Relaxed surfaces of Nb2ZrFe4Co (R3m)

Miller indices refer to the conventional cell with roughly a = 9.9 Å, c = 12.2 Å. A slab's termination, or an adsorbate's site, needn't be the most stable one. Unless it was free, the lattice is the bulk crystal's, which may come from another functional.

A (21-31) slab (12 Co, 48 Fe, 24 Nb and 12 Zr atoms, net moment 119 μB), relaxed in r2SCAN with the first 37 atoms held:
96
Lattice="7.0135 0 0 0.1385 15.7233 0 0 0 27.3985" pbc="T T F"
Zr 6.213 9.845 11.378
Nb 0.083 3.218 11.732
Fe 5.34 7.099 11.72
Fe 3.617 11.035 11.708
Fe 1.906 14.959 11.717
Nb 1.063 12.231 12.015
Nb 4.369 4.43 12.133
Fe 5.264 1.566 12.499
Co 0.1 5.617 12.527
Fe 1.86 9.46 12.496
Fe 3.643 13.395 12.496
Zr 6.259 14.601 12.844
Nb 2.729 6.736 12.897
Fe 3.525 0.03 13.289
Co 1.876 4.017 13.324
Fe 0.1 7.886 13.278
Fe 5.356 11.796 13.259
Nb 4.421 8.985 13.642
Nb 0.97 1.173 13.756
Fe 0.1 10.213 14.049
Fe 3.55 2.393 14.065
Fe 5.34 6.324 14.059
Co 1.968 14.256 14.06
Zr 2.802 11.397 14.441
Zr 6.166 3.568 14.506
Fe 5.294 0.822 14.848
Fe 3.571 4.758 14.836
Fe 1.86 8.682 14.845
Nb 0.176 12.665 14.861
Nb 1.016 5.954 15.144
Nb 4.461 13.876 15.262
Fe 1.814 3.183 15.624
Fe 3.596 7.118 15.625
Fe 5.356 11.012 15.627
Co 0.193 15.064 15.655
Nb 2.683 0.459 16.025
Zr 6.213 8.324 15.972
Nb 1.042 13.415 7.838
Fe 5.466 3.035 7.891
Fe 0.178 7.076 7.95
Fe 3.619 14.885 7.997
Co 2.206 11.045 8.089
Zr 6.147 0.332 8.196
Zr 2.881 8.155 8.214
Nb 0.135 9.551 8.468
Fe 3.492 1.556 8.577
Fe 5.357 13.306 8.618
Fe 1.77 5.486 8.696
Nb 0.938 2.76 9.038
Nb 4.386 10.716 9.159
Fe 1.739 0.002 9.32
Fe 3.543 3.918 9.375
Fe 5.376 7.945 9.398
Co 0.11 11.806 9.401
Zr 6.071 5.189 9.622
Nb 2.761 12.987 9.827
Fe 5.236 2.308 10.115
Fe 3.596 6.343 10.154
Co 1.859 10.207 10.216
Fe 0.133 14.166 10.15
Nb 4.492 15.295 10.506
Nb 1.005 7.488 10.575
Fe 7.01 0.761 10.895
Co 1.885 4.834 10.946
Fe 3.597 8.668 10.949
Fe 5.395 12.624 10.956
Zr 2.696 1.944 11.335
Fe 0.053 1.619 16.415
Fe 5.323 5.545 16.429
Fe 3.599 9.484 16.386
Co 1.97 13.479 16.452
Nb 4.381 2.721 16.767
Nb 1.033 10.62 16.814
Co 1.882 7.899 17.143
Fe 3.598 11.862 17.123
Fe 5.313 0.062 17.196
Fe 0.04 3.944 17.225
Zr 2.699 5.1 17.623
Zr 6.249 12.997 17.634
Fe 1.837 2.349 17.954
Fe 5.289 10.261 18.04
Fe 3.671 14.212 18.031
Nb 0.084 6.389 18.14
Nb 1.142 15.404 18.18
Nb 4.431 7.677 18.282
Co 0.112 8.857 18.588
Fe 3.578 0.817 18.712
Fe 5.191 4.691 18.709
Fe 1.761 12.607 18.688
Nb 2.578 9.904 18.981
Zr 6.21 2.043 19.093
Fe 3.6 3.112 19.426
Co 2.167 7.327 19.382
Fe 5.603 14.916 19.418
Fe 7.066 11.02 19.481
Nb 4.146 12.076 19.555
